Relaxed crystal structures

K2HgI4 (P21), relaxed in r2SCAN+rVV10:
{"group": "P2_1", "cell": {"a": 7.989, "b": 8.23, "c": 9.215, "beta": 106.91}, "sites": [["K", "2a", 0.234, 0.75, 0.5613], ["K", "2a", 0.2313, 0.7399, 0.0558], ["Hg", "2a", 0.2325, 0.2911, 0.3106], ["I", "2a", 0.4336, 0.3479, 0.6104], ["I", "2a", 0.4243, 0.3354, 0.1024], ["I", "2a", 0.0223, 0.0123, 0.2569], ["I", "2a", 0.9603, 0.5328, 0.2398]]}

KI3 (Pnma), relaxed in r2SCAN+rVV10:
{"group": "Pnma", "cell": {"a": 10.543, "b": 6.463, "c": 9.539}, "sites": [["K", "4c", 0.8315, 0.25, 0.4757], ["I", "4c", 0.1523, 0.25, 0.341], ["I", "4c", 0.3749, 0.25, 0.5414], ["I", "4c", 0.582, 0.25, 0.7366]]}

KAuI2 (Pnma), relaxed in r2SCAN+rVV10:
{"group": "Pnma", "cell": {"a": 10.674, "b": 6.522, "c": 8.511}, "sites": [["K", "4c", 0.8469, 0.25, 0.4861], ["I", "4c", 0.1638, 0.25, 0.3443], ["Au", "4c", 0.3614, 0.25, 0.5194], ["I", "4c", 0.5584, 0.25, 0.6935]]}

KAuI2 (P21/c), relaxed in r2SCAN+rVV10:
{"group": "P2_1/n", "cell": {"a": 8.646, "b": 10.464, "c": 6.699, "beta": 100.13}, "sites": [["K", "4e", 0.4834, 0.8403, 0.1904], ["I", "4e", 0.3481, 0.1605, 0.2834], ["Au", "4e", 0.5217, 0.3601, 0.2765], ["I", "4e", 0.6969, 0.5557, 0.2501]]}

KAuI2 (I4/mcm), relaxed in r2SCAN+rVV10:
{"group": "I4/mcm", "cell": {"a": 8.483, "c": 8.414}, "sites": [["K", "4a", 0, 0, 0.25], ["Au", "4d", 0, 0.5, 0], ["I", "8h", 0.2143, 0.7143, 0]]}

KTlI2 (Amm2), relaxed in r2SCAN+rVV10:
{"group": "Amm2", "cell": {"a": 5.378, "b": 4.495, "c": 12.971}, "sites": [["Tl", "2a", 0, 0, 0.392], ["I", "2a", 0, 0, 0.1398], ["K", "2b", 0.5, 0, 0.6108], ["I", "2b", 0.5, 0, 0.8805]]}

K2HgI4 (Fd-3m), relaxed in r2SCAN+rVV10:
{"group": "Fd-3m", "origin": 2, "cell": {"a": 13.573}, "sites": [["Hg", "8a", 0.125, 0.125, 0.125], ["K", "16d", 0.5, 0.5, 0.5], ["I", "32e", 0.2452, 0.2452, 0.2452]]}
